Relaxed structures from a DFT study of Al on C's site next to B on C's site in C (Fd-3m)

They can include metastable forms, forms that only their symmetry keeps from distorting, and reference structures, such as a clean host or a free molecule. Many lattices were held, and may come from another functional. Learned potentials proposed many of the starting structures, and made any amorphous part.

A supercell with the defect (1 Al, 1 B and 94 C atoms), relaxed in r2SCAN:
96
Lattice="-7.1196 3.5598 3.5598 -7.1196 -5.3397 1.7799 0 1.7799 8.8994" pbc="T T T"
C -4.003 -2.227 1.33
C -2.218 -0.446 1.327
C -4.894 -3.14 2.204
C -3.097 -1.34 2.204
C -1.34 0.437 2.225
C -4.898 0.467 2.201
C -7.574 -4.014 3.114
C -5.799 -2.292 3.098
C -7.564 -0.441 3.115
C -3.944 -0.426 3.095
C -5.778 1.345 3.109
C -2.214 1.342 3.113
B -5.183 -1.045 3.715
C -10.233 -3.118 3.997
C -6.696 -3.139 4.008
C -8.455 -1.337 4
C -6.681 0.464 3.99
C -3.094 0.466 4.009
C -8.449 2.229 4.003
C -4.891 2.224 4.004
Al -4.077 -2.158 4.83
C -11.117 -2.24 4.878
C -7.563 -2.225 4.895
C -9.337 -0.451 4.882
C -2.186 -0.404 4.917
C -7.552 1.338 4.889
C -4 1.339 4.897
C -5.782 3.112 4.894
C -5.788 -0.433 4.965
C -8.449 -3.114 5.786
C -10.236 -1.368 5.754
C -13.797 -1.338 5.785
C -6.688 -1.341 5.808
C -8.428 0.443 5.758
C -4.888 0.466 5.812
C -1.311 0.475 5.788
C -6.673 2.223 5.787
C -3.114 2.228 5.788
C -3.019 -1.187 5.888
C -11.103 -0.49 6.628
C -9.311 1.309 6.632
C -7.555 -3.995 6.683
C -9.339 -2.232 6.67
C -5.818 -2.245 6.718
C -7.564 -0.45 6.679
C -3.979 -0.399 6.72
C -5.781 1.344 6.686
C -2.22 1.348 6.685
C -7.577 3.098 6.678
C -10.142 0.341 7.416
C -6.693 -3.111 7.596
C -8.447 -1.351 7.571
C -12.016 -1.344 7.564
C -4.894 -1.333 7.574
C -6.676 0.444 7.568
C -3.117 0.478 7.599
C -8.459 2.216 7.564
C -4.897 2.231 7.573
C -6.702 3.976 7.565
C -9.338 -0.459 8.432
C -11.125 -2.224 8.454
C -7.57 -2.232 8.468
C -12.944 -0.488 8.475
C -5.784 -0.445 8.457
C -7.567 1.333 8.452
C -0.444 1.337 8.455
C -4.001 1.352 8.47
C -5.787 3.11 8.458
C -10.246 -1.329 9.339
C -6.679 -1.338 9.344
C -4.896 0.446 9.346
C -8.468 0.453 9.334
C -6.68 2.226 9.341
C -3.117 2.233 9.349
C -8.463 -3.107 9.355
C -12.154 0.341 9.448
C -9.351 -2.218 10.234
C -5.784 -2.235 10.224
C -11.148 -0.459 10.247
C -7.577 -0.449 10.223
C -5.786 1.337 10.223
C -9.333 1.358 10.246
C -7.555 3.121 10.238
C -3.998 3.117 10.231
C -12.013 -1.349 11.138
C -8.464 -1.335 11.122
C -10.244 0.452 11.119
C -6.7 0.454 11.1
C -8.445 2.229 11.137
C -6.674 4.011 11.127
C -12.902 -0.448 12.019
C -9.346 -0.442 12.006
C -11.123 1.336 12.013
C -9.339 3.123 12.023
C -12.014 0.438 12.899
C -10.233 2.224 12.902

A supercell with the defect (1 Al, 1 B and 94 C atoms), relaxed in HSE06:
96
Lattice="-7.1196 3.5598 3.5598 -7.1196 -5.3397 1.7799 0 1.7799 8.8994" pbc="T T T"
C -4.003 -2.228 1.33
C -2.218 -0.446 1.326
C -4.893 -3.141 2.203
C -3.096 -1.341 2.204
C -1.34 0.437 2.225
C -4.897 0.467 2.202
C -7.575 -4.014 3.113
C -5.801 -2.294 3.095
C -7.564 -0.441 3.116
C -3.942 -0.425 3.094
C -5.778 1.345 3.109
C -2.214 1.342 3.113
B -5.191 -1.038 3.707
C -10.233 -3.119 3.997
C -6.696 -3.14 4.008
C -8.455 -1.338 4
C -6.68 0.463 3.991
C -3.094 0.466 4.01
C -8.449 2.228 4.003
C -4.891 2.224 4.004
Al -4.076 -2.159 4.832
C -11.118 -2.241 4.877
C -7.563 -2.225 4.895
C -9.337 -0.451 4.883
C -2.185 -0.402 4.917
C -7.551 1.338 4.889
C -4 1.339 4.898
C -5.783 3.112 4.894
C -5.79 -0.432 4.967
C -8.449 -3.114 5.786
C -10.235 -1.368 5.754
C -13.796 -1.338 5.785
C -6.688 -1.341 5.809
C -8.427 0.442 5.757
C -4.887 0.466 5.813
C -1.31 0.475 5.788
C -6.673 2.223 5.787
C -3.113 2.228 5.788
C -3.016 -1.184 5.89
C -11.104 -0.491 6.627
C -9.31 1.31 6.63
C -7.555 -3.995 6.683
C -9.34 -2.232 6.67
C -5.82 -2.244 6.719
C -7.565 -0.45 6.68
C -3.98 -0.397 6.721
C -5.781 1.344 6.686
C -2.22 1.347 6.685
C -7.577 3.097 6.677
C -10.14 0.339 7.413
C -6.693 -3.111 7.597
C -8.447 -1.351 7.571
C -12.016 -1.344 7.563
C -4.894 -1.333 7.574
C -6.676 0.444 7.568
C -3.116 0.478 7.6
C -8.459 2.216 7.563
C -4.897 2.231 7.573
C -6.703 3.976 7.565
C -9.337 -0.46 8.433
C -11.125 -2.224 8.454
C -7.571 -2.232 8.468
C -12.946 -0.489 8.474
C -5.784 -0.445 8.457
C -7.567 1.333 8.452
C -0.444 1.337 8.455
C -4.002 1.353 8.471
C -5.787 3.11 8.458
C -10.246 -1.329 9.339
C -6.679 -1.338 9.344
C -4.895 0.446 9.346
C -8.468 0.452 9.334
C -6.68 2.225 9.342
C -3.117 2.233 9.349
C -8.463 -3.107 9.356
C -12.157 0.339 9.45
C -9.352 -2.218 10.234
C -5.784 -2.235 10.224
C -11.148 -0.459 10.248
C -7.577 -0.449 10.222
C -5.786 1.337 10.223
C -9.332 1.358 10.247
C -7.555 3.121 10.238
C -3.998 3.117 10.231
C -12.013 -1.349 11.138
C -8.464 -1.335 11.122
C -10.243 0.452 11.118
C -6.7 0.453 11.1
C -8.445 2.229 11.138
C -6.673 4.01 11.127
C -12.902 -0.448 12.019
C -9.346 -0.442 12.006
C -11.123 1.336 12.013
C -9.339 3.122 12.023
C -12.014 0.437 12.899
C -10.232 2.224 12.902

A supercell with the defect (1 Al, 1 B and 94 C atoms), relaxed in PBEsol:
96
Lattice="-7.1196 3.5598 3.5598 -7.1196 -5.3397 1.7799 0 1.7799 8.8994" pbc="T T T"
C -4.003 -2.228 1.33
C -2.217 -0.446 1.326
C -4.894 -3.141 2.203
C -3.097 -1.34 2.203
C -1.34 0.437 2.225
C -4.897 0.467 2.201
C -7.575 -4.015 3.113
C -5.801 -2.295 3.095
C -7.563 -0.442 3.116
C -3.942 -0.423 3.092
C -5.777 1.344 3.109
C -2.213 1.342 3.113
B -5.189 -1.039 3.708
C -10.233 -3.119 3.997
C -6.696 -3.139 4.008
C -8.455 -1.338 4
C -6.679 0.462 3.991
C -3.094 0.466 4.009
C -8.449 2.228 4.003
C -4.891 2.223 4.004
Al -4.08 -2.155 4.828
C -11.118 -2.241 4.877
C -7.562 -2.225 4.895
C -9.337 -0.451 4.882
C -2.186 -0.403 4.916
C -7.551 1.338 4.889
C -4 1.339 4.898
C -5.783 3.112 4.894
C -5.79 -0.431 4.969
C -8.448 -3.113 5.786
C -10.235 -1.369 5.753
C -13.796 -1.338 5.785
C -6.688 -1.341 5.809
C -8.427 0.442 5.757
C -4.888 0.467 5.813
C -1.31 0.476 5.789
C -6.673 2.223 5.787
C -3.114 2.228 5.788
C -3.014 -1.183 5.893
C -11.105 -0.491 6.627
C -9.311 1.311 6.631
C -7.554 -3.995 6.683
C -9.34 -2.232 6.67
C -5.818 -2.243 6.718
C -7.565 -0.45 6.68
C -3.981 -0.398 6.721
C -5.781 1.345 6.687
C -2.22 1.347 6.685
C -7.578 3.097 6.677
C -10.138 0.337 7.412
C -6.693 -3.111 7.598
C -8.447 -1.352 7.571
C -12.017 -1.344 7.564
C -4.894 -1.333 7.574
C -6.676 0.444 7.568
C -3.116 0.479 7.601
C -8.46 2.215 7.564
C -4.897 2.231 7.573
C -6.703 3.975 7.565
C -9.338 -0.459 8.434
C -11.125 -2.223 8.454
C -7.571 -2.233 8.469
C -12.945 -0.489 8.474
C -5.784 -0.444 8.457
C -7.568 1.333 8.452
C -0.444 1.337 8.455
C -4.002 1.353 8.471
C -5.787 3.11 8.458
C -10.246 -1.328 9.339
C -6.68 -1.338 9.344
C -4.895 0.446 9.346
C -8.469 0.452 9.335
C -6.68 2.225 9.342
C -3.117 2.233 9.35
C -8.463 -3.107 9.356
C -12.157 0.337 9.453
C -9.352 -2.218 10.234
C -5.784 -2.236 10.223
C -11.147 -0.459 10.247
C -7.577 -0.449 10.222
C -5.786 1.337 10.223
C -9.333 1.356 10.247
C -7.555 3.121 10.238
C -3.997 3.117 10.231
C -12.013 -1.35 11.138
C -8.464 -1.335 11.122
C -10.243 0.452 11.118
C -6.7 0.453 11.1
C -8.445 2.229 11.138
C -6.673 4.01 11.127
C -12.901 -0.449 12.019
C -9.345 -0.442 12.006
C -11.123 1.336 12.013
C -9.339 3.122 12.023
C -12.014 0.437 12.899
C -10.233 2.224 12.902

A supercell with the defect (1 Al, 1 B and 94 C atoms), relaxed in RPBE:
96
Lattice="-7.1196 3.5598 3.5598 -7.1196 -5.3397 1.7799 0 1.7799 8.8994" pbc="T T T"
C -4.003 -2.228 1.33
C -2.217 -0.446 1.326
C -4.893 -3.14 2.204
C -3.097 -1.34 2.204
C -1.34 0.437 2.225
C -4.897 0.467 2.202
C -7.574 -4.015 3.113
C -5.8 -2.294 3.096
C -7.564 -0.442 3.116
C -3.942 -0.425 3.094
C -5.777 1.344 3.109
C -2.213 1.342 3.113
B -5.19 -1.038 3.707
C -10.233 -3.119 3.997
C -6.695 -3.139 4.008
C -8.455 -1.338 4
C -6.68 0.462 3.991
C -3.094 0.465 4.009
C -8.449 2.228 4.003
C -4.891 2.224 4.005
Al -4.083 -2.151 4.824
C -11.118 -2.241 4.877
C -7.563 -2.225 4.895
C -9.337 -0.451 4.883
C -2.186 -0.404 4.916
C -7.551 1.338 4.89
C -4 1.339 4.898
C -5.782 3.112 4.894
C -5.789 -0.433 4.967
C -8.449 -3.114 5.786
C -10.235 -1.368 5.754
C -13.796 -1.338 5.785
C -6.688 -1.341 5.808
C -8.427 0.442 5.758
C -4.888 0.466 5.812
C -1.31 0.475 5.789
C -6.673 2.223 5.787
C -3.114 2.228 5.788
C -3.017 -1.186 5.89
C -11.105 -0.491 6.628
C -9.311 1.311 6.632
C -7.555 -3.995 6.683
C -9.339 -2.232 6.67
C -5.817 -2.243 6.718
C -7.565 -0.45 6.68
C -3.981 -0.399 6.721
C -5.781 1.344 6.687
C -2.22 1.347 6.685
C -7.578 3.097 6.677
C -10.14 0.339 7.415
C -6.693 -3.111 7.597
C -8.447 -1.351 7.571
C -12.016 -1.344 7.564
C -4.894 -1.333 7.574
C -6.676 0.444 7.568
C -3.116 0.478 7.6
C -8.46 2.215 7.564
C -4.897 2.231 7.573
C -6.702 3.976 7.565
C -9.338 -0.459 8.434
C -11.125 -2.223 8.454
C -7.571 -2.232 8.468
C -12.944 -0.488 8.474
C -5.784 -0.445 8.457
C -7.568 1.333 8.452
C -0.444 1.337 8.455
C -4.002 1.353 8.471
C -5.787 3.11 8.458
C -10.246 -1.328 9.339
C -6.679 -1.337 9.344
C -4.895 0.446 9.346
C -8.469 0.452 9.335
C -6.68 2.225 9.342
C -3.117 2.233 9.349
C -8.463 -3.107 9.356
C -12.154 0.339 9.45
C -9.352 -2.218 10.234
C -5.784 -2.236 10.224
C -11.146 -0.458 10.247
C -7.577 -0.449 10.222
C -5.786 1.337 10.223
C -9.334 1.356 10.246
C -7.555 3.121 10.238
C -3.997 3.117 10.231
C -12.013 -1.349 11.138
C -8.464 -1.335 11.122
C -10.243 0.452 11.118
C -6.699 0.453 11.1
C -8.445 2.229 11.137
C -6.673 4.01 11.127
C -12.901 -0.449 12.019
C -9.345 -0.442 12.006
C -11.122 1.336 12.013
C -9.339 3.122 12.023
C -12.014 0.437 12.899
C -10.233 2.223 12.903

A supercell with the defect (1 Al, 1 B and 214 C atoms), relaxed in r2SCAN:
216
Lattice="0 0 10.6793 0 -10.6793 0 10.6793 0 0" pbc="T T T"
C 0.437 -10.226 0.441
C 4.002 -10.233 0.445
C 4.008 -6.67 0.449
C 2.228 -4.886 0.448
C 5.784 -4.894 0.448
C 0.444 -3.112 0.445
C 4.002 -3.112 0.445
C 7.56 -3.119 0.449
C 2.22 -1.33 0.44
C 5.776 -1.338 0.448
C 7.531 -10.235 0.478
C 2.243 -8.451 0.463
C 5.776 -8.454 0.455
C 9.343 -8.453 0.455
C 7.563 -6.673 0.451
C 0.445 -6.641 0.478
C 9.344 -4.886 0.455
C 9.341 -1.353 0.463
C 3.123 -9.341 1.343
C 10.232 -9.342 1.337
C 1.34 -7.556 1.345
C 4.893 -7.562 1.34
C 8.453 -7.563 1.34
C 3.116 -5.78 1.337
C 6.674 -5.784 1.339
C 1.336 -3.999 1.336
C 4.893 -4.003 1.336
C 8.452 -4.003 1.34
C 3.112 -2.222 1.332
C 6.67 -2.226 1.337
C 10.23 -2.233 1.343
C 1.331 -0.441 1.329
C 4.889 -0.446 1.336
C 8.446 -0.45 1.345
C 6.656 -9.348 1.353
C 10.238 -5.766 1.353
C 2.225 -10.233 2.222
C 5.776 -10.235 2.232
C 9.342 -10.236 2.226
C 0.447 -8.452 2.226
C 4.009 -8.453 2.229
C 7.56 -8.455 2.229
C 2.229 -6.67 2.228
C 5.784 -6.674 2.227
C 9.345 -6.67 2.229
C 0.446 -4.886 2.232
C 4.005 -4.893 2.225
C 7.563 -4.894 2.227
C 2.225 -3.112 2.222
C 5.783 -3.115 2.225
C 9.343 -3.119 2.229
C 0.444 -1.336 2.222
C 4.002 -1.335 2.222
C 7.56 -1.339 2.228
C 1.337 -9.344 3.111
C 4.895 -9.347 3.115
C 8.453 -9.346 3.115
C 3.12 -7.562 3.114
C 6.673 -7.564 3.115
C 10.236 -7.563 3.115
C 1.339 -5.78 3.115
C 4.895 -5.784 3.115
C 8.454 -5.783 3.115
C 3.116 -4.003 3.114
C 6.673 -4.005 3.115
C 10.237 -4.005 3.115
C 1.336 -2.226 3.109
C 4.893 -2.226 3.113
C 8.452 -2.23 3.114
C 3.116 -0.446 3.109
C 6.67 -0.449 3.115
C 10.234 -0.447 3.111
C 0.449 -10.238 3.997
C 4.012 -10.235 3.996
C 7.563 -10.24 4.001
C 2.235 -8.454 3.996
C 5.782 -8.454 4.002
C 9.346 -8.457 4.001
C 0.451 -6.673 4.001
C 4.007 -6.674 4.004
C 7.561 -6.671 4
C 2.228 -4.894 4.004
C 5.784 -4.894 4.004
C 9.344 -4.892 4.001
C 0.446 -3.122 3.996
C 4.005 -3.116 4.003
C 7.563 -3.117 4.004
C 2.228 -1.338 3.996
C 5.784 -1.338 4.004
C 9.344 -1.345 3.996
C 6.666 -9.353 4.886
C 3.133 -9.348 4.876
C 10.237 -9.347 4.888
C 1.348 -7.565 4.883
C 4.895 -7.564 4.893
C 8.452 -7.562 4.882
C 3.119 -5.784 4.894
C 6.674 -5.784 4.894
C 10.243 -5.776 4.886
C 1.339 -4.005 4.89
C 4.895 -4.005 4.894
C 8.454 -4.005 4.893
C 3.116 -2.226 4.891
C 6.674 -2.229 4.894
C 10.238 -2.243 4.876
C 1.342 -0.452 4.879
C 8.455 -0.458 4.883
C 4.895 -0.449 4.89
C 9.349 -10.26 5.762
C 2.258 -10.235 5.751
C 5.781 -10.24 5.783
C 0.47 -8.459 5.762
C 4.01 -8.455 5.78
C 7.541 -8.448 5.761
C 2.232 -6.673 5.783
C 5.78 -6.671 5.781
C 9.338 -6.65 5.761
C 0.451 -4.891 5.783
C 4.007 -4.894 5.783
C 7.561 -4.89 5.781
C 2.23 -3.119 5.78
C 5.784 -3.117 5.783
C 9.345 -3.12 5.78
C 0.446 -1.369 5.751
C 4.009 -1.34 5.78
C 7.563 -1.342 5.783
C 1.379 -9.367 6.629
C 10.257 -0.489 6.629
C 8.437 -9.41 6.657
C 4.894 -9.346 6.673
C 3.12 -7.563 6.673
C 6.662 -7.561 6.672
C 10.3 -7.547 6.657
C 1.348 -5.773 6.675
C 4.895 -5.782 6.674
C 8.451 -5.772 6.672
C 3.12 -4.003 6.672
C 6.672 -4.005 6.674
C 10.236 -4.005 6.673
C 1.34 -2.235 6.666
C 4.893 -2.23 6.672
C 8.453 -2.23 6.673
C 3.125 -0.45 6.666
C 6.663 -0.458 6.675
B 9.067 -8.177 7.287
C 0.552 -10.342 7.415
C 7.541 -10.26 7.568
C 4.006 -10.236 7.562
C 2.236 -8.453 7.563
C 5.781 -8.456 7.566
C 0.47 -6.651 7.568
C 4.009 -6.67 7.565
C 7.539 -6.649 7.56
C 2.235 -4.886 7.564
C 5.781 -4.891 7.565
C 9.346 -4.891 7.566
C 0.447 -3.116 7.562
C 4.009 -3.119 7.564
C 7.56 -3.12 7.565
C 2.244 -1.354 7.561
C 5.776 -1.345 7.564
C 9.343 -1.346 7.563
Al 10.184 -9.294 8.402
C 1.352 -0.462 8.429
C 3.117 -9.342 8.452
C 6.667 -9.347 8.457
C 4.894 -7.562 8.456
C 1.379 -7.518 8.477
C 8.434 -7.544 8.517
C 3.133 -5.766 8.458
C 6.664 -5.774 8.463
C 10.237 -5.777 8.457
C 1.337 -4.001 8.454
C 4.894 -4.004 8.456
C 8.452 -4.004 8.456
C 3.123 -2.233 8.45
C 6.656 -2.243 8.458
C 10.232 -2.227 8.452
C 8.408 -0.489 8.477
C 4.891 -0.447 8.454
C 2.222 -10.227 9.336
C 5.777 -10.238 9.348
C 4.006 -8.452 9.346
C 2.258 -6.641 9.345
C 0.448 -4.887 9.348
C 4.012 -4.886 9.345
C 2.226 -3.112 9.343
C 5.776 -3.122 9.345
C 9.342 -3.116 9.346
C 7.531 -1.368 9.345
C 0.438 -1.332 9.336
C 4.002 -1.336 9.343
C 9.193 -10.34 9.449
C 7.541 -8.457 9.369
C 0.55 -8.303 9.449
C 5.78 -6.673 9.35
C 9.347 -6.651 9.369
C 7.563 -4.89 9.35
C 1.351 -9.32 10.25
C 4.891 -9.344 10.237
C 3.125 -7.556 10.239
C 6.663 -7.564 10.247
C 1.342 -5.769 10.242
C 4.895 -5.78 10.238
C 8.454 -5.773 10.247
C 3.116 -3.999 10.236
C 6.67 -4.005 10.238
C 10.234 -4.001 10.237
C 1.331 -2.22 10.23
C 4.889 -2.226 10.236
C 8.446 -2.235 10.239
C 6.659 -0.452 10.242
C 10.21 -0.461 10.25
C 3.109 -0.441 10.23
C 8.408 -9.366 10.278
C 10.256 -7.518 10.277
